Relaxed structures: BiOCl on Bi2Te2S

In the stack, the two sheets are strained by up to about 3% to share a cell.

The stack (Bi58Cl30O30S14Te28), relaxed in r2SCAN+rVV10:
160
Lattice="11.3879 0 0 0 19.3451 0 0 0 29.8444" pbc="T T F"
Te 0.016 0.011 7.011
Te 7.339 1.393 7.012
Te 3.271 2.774 7.013
Te 10.592 4.156 7.013
Te 6.525 5.535 7.013
Te 2.457 6.918 7.013
Te 9.778 8.302 7.012
Te 5.709 9.682 7.013
Te 1.642 11.065 7.012
Te 8.962 12.449 7.012
Te 4.895 13.827 7.013
Te 0.829 15.209 7.011
Te 8.15 16.592 7.012
Te 4.085 17.973 7.011
Bi 2.439 0.461 8.785
Bi 9.758 1.837 8.783
Bi 5.691 3.22 8.786
Bi 1.624 4.604 8.783
Bi 8.943 5.986 8.782
Bi 4.879 7.368 8.785
Bi 0.813 8.751 8.782
Bi 8.131 10.135 8.782
Bi 4.068 11.516 8.784
Bi 0.001 12.897 8.782
Bi 7.317 14.279 8.783
Bi 3.253 15.663 8.785
Bi 10.572 17.038 8.783
Bi 6.504 18.421 8.786
S 4.877 0.917 10.528
S 0.826 2.293 10.531
S 8.138 3.69 10.526
S 4.075 5.062 10.532
S 0.009 6.446 10.528
S 7.327 7.833 10.524
S 3.257 9.204 10.528
S 10.573 10.593 10.525
S 6.503 11.978 10.515
S 2.432 13.356 10.519
S 9.764 14.751 10.525
S 5.686 16.127 10.521
S 1.63 17.501 10.528
S 8.953 18.89 10.529
Bi 8.952 12.438 12.247
Bi 0.005 0.004 12.273
Bi 7.326 1.384 12.275
Bi 3.257 2.769 12.282
Bi 10.582 4.147 12.269
Bi 6.512 5.528 12.272
Bi 2.445 6.91 12.272
Bi 9.769 8.29 12.252
Bi 5.693 9.673 12.262
Bi 1.632 11.054 12.262
Bi 4.879 13.821 12.266
Bi 0.819 15.203 12.266
Bi 8.137 16.585 12.261
Bi 4.069 17.969 12.28
Te 9.746 1.829 14.046
Te 8.948 5.979 14.029
Te 4.877 7.372 14.046
Te 0.806 8.732 14.034
Te 8.126 10.131 14.009
Te 4.054 11.513 14.041
Te 11.365 12.872 14.022
Te 7.296 14.276 14.02
Te 10.545 17.022 14.036
Te 6.487 18.422 14.048
Te 2.422 0.449 14.062
Te 5.686 3.223 14.055
Te 1.618 4.591 14.055
Te 3.234 15.649 14.052
Cl 0.318 2.107 17.501
Cl 4.103 2.101 17.506
Cl 7.896 2.104 17.505
Cl 0.302 5.983 17.502
Cl 4.098 5.959 17.512
Cl 7.88 5.975 17.533
Cl 4.106 9.83 17.509
Cl 0.3 9.862 17.526
Cl 0.321 13.732 17.542
Cl 4.114 13.71 17.502
Cl 7.92 13.696 17.543
Cl 0.33 17.589 17.523
Cl 4.114 17.586 17.501
Cl 7.917 17.571 17.51
Cl 7.896 9.833 17.56
Bi 2.209 0.172 18.899
Bi 6.002 0.172 18.902
Bi 9.8 0.172 18.906
Bi 2.209 4.039 18.9
Bi 6.003 4.039 18.903
Bi 9.801 4.039 18.907
Bi 2.209 7.908 18.907
Bi 6.002 7.908 18.908
Bi 9.801 7.908 18.912
Bi 2.209 11.779 18.909
Bi 6.001 11.779 18.912
Bi 9.801 11.779 18.914
Bi 2.209 15.649 18.905
Bi 6.001 15.65 18.908
Bi 9.799 15.65 18.91
O 0.309 0.172 20.19
O 4.107 0.17 20.189
O 7.902 0.17 20.189
O 2.207 2.106 20.17
O 6.002 2.104 20.17
O 9.799 2.106 20.168
O 0.307 4.039 20.189
O 4.103 4.037 20.191
O 7.902 4.037 20.191
O 2.205 5.974 20.169
O 6 5.972 20.174
O 9.799 5.973 20.171
O 0.31 7.908 20.193
O 4.101 7.906 20.193
O 7.9 7.906 20.196
O 2.207 9.843 20.17
O 5.999 9.842 20.175
O 9.8 9.842 20.176
O 0.312 11.779 20.196
O 4.105 11.776 20.194
O 7.9 11.777 20.197
O 2.21 13.713 20.172
O 6.002 13.712 20.172
O 9.8 13.714 20.177
O 0.312 15.649 20.194
O 4.108 15.647 20.191
O 7.901 15.647 20.193
O 2.209 17.583 20.172
O 6.003 17.581 20.169
O 9.8 17.583 20.172
Bi 0.311 2.106 21.456
Bi 4.105 2.106 21.455
Bi 7.9 2.107 21.456
Bi 0.31 5.974 21.457
Bi 4.105 5.973 21.457
Bi 7.9 5.975 21.457
Bi 0.31 9.845 21.459
Bi 4.105 9.843 21.459
Bi 7.901 9.844 21.458
Bi 0.311 13.715 21.458
Bi 4.105 13.715 21.459
Bi 7.901 13.714 21.458
Bi 0.311 17.584 21.456
Bi 4.105 17.585 21.457
Bi 7.901 17.584 21.457
Cl 2.203 0.165 22.855
Cl 6 0.164 22.854
Cl 9.795 0.165 22.854
Cl 2.202 4.033 22.855
Cl 5.999 4.032 22.855
Cl 9.795 4.033 22.854
Cl 2.202 7.902 22.855
Cl 5.998 7.902 22.855
Cl 9.796 7.901 22.855
Cl 2.204 11.771 22.855
Cl 5.998 11.771 22.855
Cl 9.796 11.771 22.855
Cl 2.205 15.641 22.855
Cl 5.999 15.641 22.855
Cl 9.795 15.641 22.855
